Relaxed crystal structures

LaMnO3 (C2/c), relaxed in r2SCAN+U:
{"group": "I2/a", "cell": {"a": 7.846, "b": 5.611, "c": 5.492, "beta": 89.18}, "sites": [["La", "4e", 0.25, 0.496, 0], ["Mn", "4a", 0, 0, 0], ["O", "4e", 0.25, 0.0607, 0], ["O", "8f", 0.972, 0.2945, 0.2147]]}

LaYMn2O6 (R3), relaxed in r2SCAN+U:
{"group": "R3", "cell": {"a": 5.542, "c": 13.309}, "sites": [["La", "3a", 0, 0, 0.257], ["Y", "3a", 0, 0, 0.7738], ["Mn", "3a", 0, 0, 0.0052], ["Mn", "3a", 0, 0, 0.5042], ["O", "9b", 0.5814, 1.0202, 0.25], ["O", "9b", 0.4005, -0.0097, 0.7522]]}

La2MnTcO6 (R-3), relaxed in r2SCAN+U:
{"group": "R-3", "cell": {"a": 5.748, "c": 13.563}, "sites": [["La", "6c", 0, 0, 0.2521], ["Mn", "3a", 0, 0, 0], ["Tc", "3b", 0, 0, 0.5], ["O", "18f", 0.014, 0.4195, 0.2496]]}

La2MnRuO6 (R-3), relaxed in r2SCAN+U:
{"group": "R-3", "cell": {"a": 5.756, "c": 13.231}, "sites": [["La", "6c", 0, 0, 0.254], ["Mn", "3a", 0, 0, 0], ["Ru", "3b", 0, 0, 0.5], ["O", "18f", 0.0098, 0.4188, 0.2486]]}

Mn2TiRuO6 (P1), relaxed in r2SCAN+U:
{"group": "P1", "cell": {"a": 5.572, "b": 5.608, "c": 5.66, "alpha": 54.35, "beta": 54.69, "gamma": 54.66}, "sites": [["Mn", "1a", 0.36, 0.36, 0.36], ["Mn", "1a", 0.6408, 0.6358, 0.6456], ["Ti", "1a", 0.1679, 0.1447, 0.1484], ["Ru", "1a", 0.8408, 0.8484, 0.8504], ["O", "1a", 0.5582, 0.9543, 0.2369], ["O", "1a", 0.2298, 0.5491, 0.966], ["O", "1a", 0.9445, 0.2246, 0.5672], ["O", "1a", 0.4289, 0.0539, 0.7806], ["O", "1a", 0.7801, 0.4398, 0.0572], ["O", "1a", 0.0625, 0.7767, 0.4407]]}

Mn2GeRuO6 (R3), relaxed in r2SCAN+U:
{"group": "R3", "cell": {"a": 5.144, "c": 14.053}, "sites": [["Mn", "3a", 0, 0, 0], ["Mn", "3a", 0, 0, 0.2717], ["Ge", "3a", 0, 0, 0.4789], ["Ru", "3a", 0, 0, 0.7933], ["O", "9b", 0.018, 0.303, 0.3923], ["O", "9b", 0.0381, 0.7032, 0.5454]]}
